Tetragonal ScZrTi2As2 from first principles

This crystal was derived from ScHfTi2Sb2 (I4mm; itself a constructed crystal) by replacing Hf by Zr, then replacing Sb by As.

Method
Our DFT code relaxed the cell in r2SCAN, with our DFT code's soft PAW datasets, plane waves to 500 eV, Gaussian smearing of 0.1 eV. A copy was also relaxed with the hybrid HSE06 (our DFT code), PBEsol (our DFT code) and the machine-learned potential MACE-MPA-0.

Computing times, on virtual CPUs of a shared AMD EPYC server
Method | k-points | One run
r2SCAN (our DFT code) | 10×10×10 | 82 s on 1 CPU
PBEsol (our DFT code) | 10×10×10 | 53 s on 1 CPU
LAK (VASP) | 10×10×10 | not given
TM (VASP) | 10×10×10 | not given
HSE06 (our DFT code) | 8×8×8 | 54 s on 6 CPUs
MACE-MPA-0 | n/a | under 1 s on 1 CPU
One run is the wall time to compute the 6-atom cell from scratch, at fixed geometry with those k-points, plus any analysis of its bands, orbitals and charges, which differs between methods.

HSE06 tends to make a metal's bands too wide and its moments too large, so a GGA is often nearer to measurement. The density of states is a broadened average over interpolated bands, and can be 20% or more from the value at the Fermi level itself.

Structure
{"space_group": "I4mm (No. 107)", "abc_angstrom": [3.789, 3.789, 14.824], "angles": [90, 90, 90], "sites": [["Sc", "2a", 0, 0, 0.9986], ["Ti", "4b", 0, 0.5, 0.1778], ["As", "2a", 0, 0, 0.5473], ["As", "2a", 0, 0, 0.808], ["Zr", "2a", 0, 0, 0.3561]]}

Stability
At 0 K, r2SCAN finds no imaginary vibration at the zone centre.

Properties
Property | r2SCAN | HSE06 | PBEsol | MACE-MPA-0
Formation energy (eV/atom) | −1.121 | −1.129 | −1.070 | −1.003
Volume per atom (Å³) | 17.73 | 17.57 | 17.21 | 17.61
Bulk modulus (GPa) | n/a | 133 | 131 | 139
Density of states at E_F (states/eV per atom) | 0.66 | 0.49 | 0.75 | n/a
Shear modulus (GPa) | n/a | 83 | 76 | 73
Debye temperature from elasticity (K) | n/a | 472 | 452 | 444
Highest phonon at Γ (cm⁻¹) | 340 | 356 | 338 | 281

It has no band gap in r2SCAN. It has none in HSE06 either.